Relaxed structures from a DFT study of Ta(N(CH3)2)N adsorbed on N-terminated ε-TaN(10-11)

They can include metastable forms and reference structures, such as a clean host or a free molecule. Learned potentials proposed many of the starting structures, and made any amorphous part.

A slab (C2H6N50Ta49), relaxed in rev-vdW-DF2 with the first 56 atoms held:
107
Lattice="10.7408 0 0 0 10.4199 0 0 0 27.5" pbc="T T F"
N 3.712 1.023 6
N 9.083 3.628 6
N 3.712 6.233 6
N 9.083 8.838 6
Ta 5.541 0 6.553
Ta 0.17 2.605 6.553
Ta 5.541 5.21 6.553
Ta 0.17 7.815 6.553
Ta 2.224 0 6.961
N 7.594 0.559 6.961
Ta 7.594 2.605 6.961
N 2.224 3.164 6.961
Ta 2.224 5.21 6.961
N 7.594 5.769 6.961
Ta 7.594 7.815 6.961
N 2.224 8.374 6.961
Ta 9.648 0 7.369
Ta 4.277 2.605 7.369
Ta 9.648 5.21 7.369
Ta 4.277 7.815 7.369
N 0.735 1.023 7.922
N 6.106 3.628 7.922
N 0.735 6.233 7.922
N 6.106 8.838 7.922
N 5.292 1.023 8.447
N 10.662 3.628 8.447
N 5.292 6.233 8.447
N 10.662 8.838 8.447
Ta 7.12 0 9
Ta 1.75 2.605 9
Ta 7.12 5.21 9
Ta 1.75 7.815 9
Ta 3.803 0 9.408
N 9.174 0.559 9.408
Ta 9.174 2.605 9.408
N 3.803 3.164 9.408
Ta 3.803 5.21 9.408
N 9.174 5.769 9.408
Ta 9.174 7.815 9.408
N 3.803 8.374 9.408
Ta 0.486 0 9.816
Ta 5.857 2.605 9.816
Ta 0.486 5.21 9.816
Ta 5.857 7.815 9.816
N 2.315 1.023 10.369
N 7.685 3.628 10.369
N 2.315 6.233 10.369
N 7.685 8.838 10.369
N 6.872 1.023 10.894
N 1.501 3.628 10.894
N 6.872 6.233 10.894
N 1.501 8.838 10.894
Ta 8.7 0 11.447
Ta 3.33 2.605 11.447
Ta 8.7 5.21 11.447
Ta 3.33 7.815 11.447
N 0.019 0.56 11.844
N 5.379 8.367 11.842
Ta 0.017 2.6 11.856
N 5.381 3.147 11.862
Ta 5.397 5.185 11.85
N 0.013 5.772 11.863
Ta 0.032 7.808 11.869
Ta 5.384 10.411 11.856
Ta 7.432 2.609 12.264
Ta 2.067 5.212 12.272
Ta 7.431 7.811 12.264
Ta 2.069 10.417 12.279
N 3.892 1.023 12.804
N 9.27 3.633 12.802
N 3.91 6.216 12.783
N 9.262 8.836 12.793
N 8.401 1.018 13.32
N 3.044 3.61 13.329
N 8.42 6.222 13.344
N 3.065 8.793 13.32
Ta 10.265 0.053 13.882
Ta 4.976 2.584 13.944
Ta 10.342 5.248 13.945
Ta 4.992 7.788 13.902
Ta 1.488 2.674 14.286
N 6.995 3.176 14.329
Ta 6.881 5.192 14.272
N 1.652 5.788 14.347
N 7.002 8.371 14.336
Ta 6.881 10.389 14.265
N 1.599 0.64 14.381
Ta 1.599 7.792 14.385
Ta 9.088 2.643 14.6
Ta 3.74 5.222 14.593
Ta 9.078 7.872 14.584
Ta 3.753 10.347 14.673
N 5.399 0.924 15.173
N 10.738 3.623 15.173
N 5.386 6.181 15.154
N 10.707 8.865 15.317
N 2.703 9.093 15.986
Ta 1.175 10.18 16.206
H 9.727 1.292 17.61
N 1.054 0.926 17.828
H 10.677 2.687 18.197
H 3.099 0.737 18.345
C 10.569 1.587 18.257
C 2.188 1.246 18.69
H 2.382 2.335 18.685
H 10.315 1.316 19.298
H 1.992 0.939 19.734

A slab (C2H6N50Ta49), relaxed in rev-vdW-DF2 with the first 56 atoms held:
107
Lattice="10.7408 0 0 0 10.4199 0 0 0 27.5" pbc="T T F"
N 3.712 1.023 6
N 9.083 3.628 6
N 3.712 6.233 6
N 9.083 8.838 6
Ta 5.541 0 6.553
Ta 0.17 2.605 6.553
Ta 5.541 5.21 6.553
Ta 0.17 7.815 6.553
Ta 2.224 0 6.961
N 7.594 0.559 6.961
Ta 7.594 2.605 6.961
N 2.224 3.164 6.961
Ta 2.224 5.21 6.961
N 7.594 5.769 6.961
Ta 7.594 7.815 6.961
N 2.224 8.374 6.961
Ta 9.648 0 7.369
Ta 4.277 2.605 7.369
Ta 9.648 5.21 7.369
Ta 4.277 7.815 7.369
N 0.735 1.023 7.922
N 6.106 3.628 7.922
N 0.735 6.233 7.922
N 6.106 8.838 7.922
N 5.292 1.023 8.447
N 10.662 3.628 8.447
N 5.292 6.233 8.447
N 10.662 8.838 8.447
Ta 7.12 0 9
Ta 1.75 2.605 9
Ta 7.12 5.21 9
Ta 1.75 7.815 9
Ta 3.803 0 9.408
N 9.174 0.559 9.408
Ta 9.174 2.605 9.408
N 3.803 3.164 9.408
Ta 3.803 5.21 9.408
N 9.174 5.769 9.408
Ta 9.174 7.815 9.408
N 3.803 8.374 9.408
Ta 0.486 0 9.816
Ta 5.857 2.605 9.816
Ta 0.486 5.21 9.816
Ta 5.857 7.815 9.816
N 2.315 1.023 10.369
N 7.685 3.628 10.369
N 2.315 6.233 10.369
N 7.685 8.838 10.369
N 6.872 1.023 10.894
N 1.501 3.628 10.894
N 6.872 6.233 10.894
N 1.501 8.838 10.894
Ta 8.7 0 11.447
Ta 3.33 2.605 11.447
Ta 8.7 5.21 11.447
Ta 3.33 7.815 11.447
N 0.009 5.762 11.842
N 5.39 8.376 11.844
N 0.01 0.542 11.862
Ta 0.027 2.58 11.85
N 5.383 3.167 11.863
Ta 5.402 5.203 11.869
Ta 0.014 7.806 11.856
Ta 5.388 10.415 11.856
Ta 2.062 0.004 12.264
Ta 7.437 2.607 12.272
Ta 2.061 5.206 12.264
Ta 7.439 7.812 12.279
N 3.9 1.028 12.802
N 9.281 3.611 12.783
N 3.892 6.231 12.793
N 9.263 8.838 12.803
N 8.414 1.005 13.329
N 3.05 3.617 13.344
N 8.435 6.188 13.32
N 3.031 8.833 13.32
Ta 4.972 2.643 13.945
Ta 10.363 5.183 13.902
Ta 4.894 7.869 13.882
Ta 10.346 10.399 13.944
Ta 6.858 0.069 14.286
N 1.624 0.571 14.329
Ta 1.511 2.587 14.272
N 7.022 3.184 14.347
N 1.632 5.766 14.336
Ta 1.511 7.784 14.265
Ta 6.969 5.187 14.385
N 6.97 8.454 14.38
Ta 3.718 0.038 14.6
Ta 9.111 2.617 14.593
Ta 3.707 5.267 14.584
Ta 9.124 7.741 14.673
N 5.367 1.018 15.173
N 0.016 3.576 15.154
N 0.029 8.739 15.173
N 5.338 6.261 15.317
N 8.074 6.492 15.988
Ta 6.545 7.579 16.204
H 4.357 9.114 17.614
N 6.431 8.769 17.81
H 5.303 0.107 18.163
C 5.206 9.428 18.244
H 8.485 8.61 18.299
C 7.574 9.116 18.65
H 7.756 10.206 18.622
H 4.968 9.173 19.293
H 7.396 8.825 19.701

A slab (C2H6N50Ta49), relaxed in rev-vdW-DF2 with the first 56 atoms held:
107
Lattice="10.7408 0 0 0 10.4199 0 0 0 27.5" pbc="T T F"
N 3.712 1.023 6
N 9.083 3.628 6
N 3.712 6.233 6
N 9.083 8.838 6
Ta 5.541 0 6.553
Ta 0.17 2.605 6.553
Ta 5.541 5.21 6.553
Ta 0.17 7.815 6.553
Ta 2.224 0 6.961
N 7.594 0.559 6.961
Ta 7.594 2.605 6.961
N 2.224 3.164 6.961
Ta 2.224 5.21 6.961
N 7.594 5.769 6.961
Ta 7.594 7.815 6.961
N 2.224 8.374 6.961
Ta 9.648 0 7.369
Ta 4.277 2.605 7.369
Ta 9.648 5.21 7.369
Ta 4.277 7.815 7.369
N 0.735 1.023 7.922
N 6.106 3.628 7.922
N 0.735 6.233 7.922
N 6.106 8.838 7.922
N 5.292 1.023 8.447
N 10.662 3.628 8.447
N 5.292 6.233 8.447
N 10.662 8.838 8.447
Ta 7.12 0 9
Ta 1.75 2.605 9
Ta 7.12 5.21 9
Ta 1.75 7.815 9
Ta 3.803 0 9.408
N 9.174 0.559 9.408
Ta 9.174 2.605 9.408
N 3.803 3.164 9.408
Ta 3.803 5.21 9.408
N 9.174 5.769 9.408
Ta 9.174 7.815 9.408
N 3.803 8.374 9.408
Ta 0.486 0 9.816
Ta 5.857 2.605 9.816
Ta 0.486 5.21 9.816
Ta 5.857 7.815 9.816
N 2.315 1.023 10.369
N 7.685 3.628 10.369
N 2.315 6.233 10.369
N 7.685 8.838 10.369
N 6.872 1.023 10.894
N 1.501 3.628 10.894
N 6.872 6.233 10.894
N 1.501 8.838 10.894
Ta 8.7 0 11.447
Ta 3.33 2.605 11.447
Ta 8.7 5.21 11.447
Ta 3.33 7.815 11.447
N 0.019 0.561 11.844
N 5.379 8.367 11.842
Ta 0.017 2.6 11.856
N 5.381 3.147 11.862
Ta 5.397 5.185 11.85
N 0.013 5.772 11.863
Ta 0.032 7.808 11.869
Ta 5.385 10.411 11.856
Ta 7.432 2.61 12.264
Ta 2.067 5.212 12.272
Ta 7.431 7.811 12.264
Ta 2.069 10.417 12.279
N 3.893 1.023 12.803
N 9.27 3.633 12.802
N 3.91 6.216 12.783
N 9.262 8.836 12.793
N 8.402 1.018 13.32
N 3.043 3.61 13.329
N 8.42 6.223 13.344
N 3.065 8.793 13.32
Ta 10.264 0.054 13.882
Ta 4.976 2.584 13.944
Ta 10.342 5.248 13.945
Ta 4.992 7.788 13.902
Ta 1.488 2.674 14.286
N 6.995 3.176 14.329
Ta 6.881 5.192 14.272
N 1.652 5.789 14.347
N 7.002 8.371 14.336
Ta 6.881 10.389 14.265
N 1.6 0.639 14.38
Ta 1.599 7.792 14.385
Ta 9.088 2.643 14.6
Ta 3.74 5.222 14.593
Ta 9.078 7.873 14.584
Ta 3.755 10.346 14.673
N 5.399 0.924 15.174
N 10.738 3.623 15.173
N 5.386 6.181 15.154
N 10.708 8.866 15.318
N 2.704 9.096 15.987
Ta 1.175 10.184 16.204
H 9.735 1.301 17.625
N 1.069 0.96 17.806
C 10.587 1.619 18.247
H 10.683 2.718 18.161
H 3.127 0.805 18.281
C 2.219 1.312 18.636
H 2.4 2.402 18.601
H 10.359 1.368 19.299
H 2.049 1.025 19.69

A slab (C2H6N50Ta49), relaxed in rev-vdW-DF2 with the first 56 atoms held:
107
Lattice="10.7408 0 0 0 10.4199 0 0 0 27.5" pbc="T T F"
N 3.712 1.023 6
N 9.083 3.628 6
N 3.712 6.233 6
N 9.083 8.838 6
Ta 5.541 0 6.553
Ta 0.17 2.605 6.553
Ta 5.541 5.21 6.553
Ta 0.17 7.815 6.553
Ta 2.224 0 6.961
N 7.594 0.559 6.961
Ta 7.594 2.605 6.961
N 2.224 3.164 6.961
Ta 2.224 5.21 6.961
N 7.594 5.769 6.961
Ta 7.594 7.815 6.961
N 2.224 8.374 6.961
Ta 9.648 0 7.369
Ta 4.277 2.605 7.369
Ta 9.648 5.21 7.369
Ta 4.277 7.815 7.369
N 0.735 1.023 7.922
N 6.106 3.628 7.922
N 0.735 6.233 7.922
N 6.106 8.838 7.922
N 5.292 1.023 8.447
N 10.662 3.628 8.447
N 5.292 6.233 8.447
N 10.662 8.838 8.447
Ta 7.12 0 9
Ta 1.75 2.605 9
Ta 7.12 5.21 9
Ta 1.75 7.815 9
Ta 3.803 0 9.408
N 9.174 0.559 9.408
Ta 9.174 2.605 9.408
N 3.803 3.164 9.408
Ta 3.803 5.21 9.408
N 9.174 5.769 9.408
Ta 9.174 7.815 9.408
N 3.803 8.374 9.408
Ta 0.486 0 9.816
Ta 5.857 2.605 9.816
Ta 0.486 5.21 9.816
Ta 5.857 7.815 9.816
N 2.315 1.023 10.369
N 7.685 3.628 10.369
N 2.315 6.233 10.369
N 7.685 8.838 10.369
N 6.872 1.023 10.894
N 1.501 3.628 10.894
N 6.872 6.233 10.894
N 1.501 8.838 10.894
Ta 8.7 0 11.447
Ta 3.33 2.605 11.447
Ta 8.7 5.21 11.447
Ta 3.33 7.815 11.447
N 0.018 0.559 11.848
N 0.009 5.77 11.843
Ta 5.401 10.393 11.85
Ta 0.022 2.599 11.862
N 5.379 3.159 11.851
Ta 5.38 5.203 11.86
Ta 0.017 7.811 11.863
N 5.392 8.353 11.868
Ta 2.082 0.003 12.26
Ta 7.427 2.598 12.266
Ta 2.073 5.187 12.27
Ta 7.454 7.828 12.285
N 3.923 1.013 12.786
N 9.248 3.616 12.781
N 3.888 6.226 12.819
N 9.273 8.848 12.812
N 8.42 1.008 13.336
N 3.064 3.596 13.35
N 3.052 8.816 13.324
N 8.389 6.206 13.365
Ta 10.357 0.039 13.917
Ta 4.978 2.599 13.928
Ta 10.252 5.205 13.868
Ta 4.993 7.804 13.945
N 1.67 0.591 14.313
Ta 1.53 2.59 14.281
N 7 3.16 14.344
Ta 6.827 5.174 14.258
N 1.586 5.787 14.284
Ta 1.511 7.849 14.268
N 7.025 8.407 14.338
Ta 6.877 10.413 14.275
Ta 3.738 0.022 14.591
Ta 9.095 2.62 14.592
Ta 3.671 5.178 14.727
Ta 9.144 7.818 14.678
N 0.058 8.887 15.12
N 5.379 0.964 15.17
N 5.384 6.165 15.163
N 0.02 3.59 15.338
N 10.113 6.303 15.734
Ta 0.938 5.173 16.139
N 2.986 5.355 16.891
H 2.871 7.477 17.047
H 3.254 3.271 17.255
C 3.308 6.622 17.587
H 4.4 6.78 17.616
C 3.515 4.236 17.708
H 4.618 4.293 17.771
H 2.921 6.606 18.622
H 3.112 4.283 18.739

A slab (C2H6N50Ta49), relaxed in rev-vdW-DF2 with the first 56 atoms held:
107
Lattice="10.7408 0 0 0 10.4199 0 0 0 27.5" pbc="T T F"
N 3.712 1.023 6
N 9.083 3.628 6
N 3.712 6.233 6
N 9.083 8.838 6
Ta 5.541 0 6.553
Ta 0.17 2.605 6.553
Ta 5.541 5.21 6.553
Ta 0.17 7.815 6.553
Ta 2.224 0 6.961
N 7.594 0.559 6.961
Ta 7.594 2.605 6.961
N 2.224 3.164 6.961
Ta 2.224 5.21 6.961
N 7.594 5.769 6.961
Ta 7.594 7.815 6.961
N 2.224 8.374 6.961
Ta 9.648 0 7.369
Ta 4.277 2.605 7.369
Ta 9.648 5.21 7.369
Ta 4.277 7.815 7.369
N 0.735 1.023 7.922
N 6.106 3.628 7.922
N 0.735 6.233 7.922
N 6.106 8.838 7.922
N 5.292 1.023 8.447
N 10.662 3.628 8.447
N 5.292 6.233 8.447
N 10.662 8.838 8.447
Ta 7.12 0 9
Ta 1.75 2.605 9
Ta 7.12 5.21 9
Ta 1.75 7.815 9
Ta 3.803 0 9.408
N 9.174 0.559 9.408
Ta 9.174 2.605 9.408
N 3.803 3.164 9.408
Ta 3.803 5.21 9.408
N 9.174 5.769 9.408
Ta 9.174 7.815 9.408
N 3.803 8.374 9.408
Ta 0.486 0 9.816
Ta 5.857 2.605 9.816
Ta 0.486 5.21 9.816
Ta 5.857 7.815 9.816
N 2.315 1.023 10.369
N 7.685 3.628 10.369
N 2.315 6.233 10.369
N 7.685 8.838 10.369
N 6.872 1.023 10.894
N 1.501 3.628 10.894
N 6.872 6.233 10.894
N 1.501 8.838 10.894
Ta 8.7 0 11.447
Ta 3.33 2.605 11.447
Ta 8.7 5.21 11.447
Ta 3.33 7.815 11.447
N 0.005 0.564 11.832
Ta 5.401 5.184 11.85
N 0.021 5.769 11.849
Ta 0.013 2.606 11.858
N 5.391 3.145 11.87
Ta 0.025 7.809 11.86
N 5.381 8.371 11.853
Ta 5.379 10.416 11.862
Ta 2.073 10.396 12.246
Ta 7.455 2.614 12.292
Ta 2.081 5.212 12.265
Ta 7.432 7.812 12.269
N 3.884 1.026 12.806
N 9.27 3.643 12.81
N 3.925 6.22 12.787
N 9.26 8.83 12.788
N 3.042 3.596 13.347
N 8.424 6.222 13.34
N 3.08 8.805 13.346
N 8.396 0.994 13.372
Ta 10.285 0.005 13.858
Ta 4.984 2.593 13.946
Ta 10.363 5.254 13.918
Ta 4.988 7.801 13.93
N 1.567 0.543 14.199
Ta 1.504 2.598 14.286
N 7.021 3.195 14.34
Ta 6.884 5.197 14.276
N 1.67 5.817 14.315
Ta 1.543 7.815 14.286
N 7.006 8.386 14.338
Ta 6.818 10.396 14.27
Ta 3.737 5.242 14.596
Ta 9.109 7.839 14.595
Ta 9.162 2.607 14.671
Ta 3.637 10.413 14.69
N 0.064 3.682 15.114
N 5.337 0.943 15.169
N 5.386 6.171 15.164
N 0.03 8.835 15.287
N 10.209 1.132 15.697
Ta 0.963 10.393 16.255
N 0.954 10.14 18.229
H 3.014 9.668 18.34
H 9.641 0.146 18.457
C 2.139 9.776 18.999
C 10.509 10.273 19.064
H 1.984 8.817 19.527
H 10.276 9.319 19.573
H 2.372 0.13 19.754
H 10.66 0.624 19.843
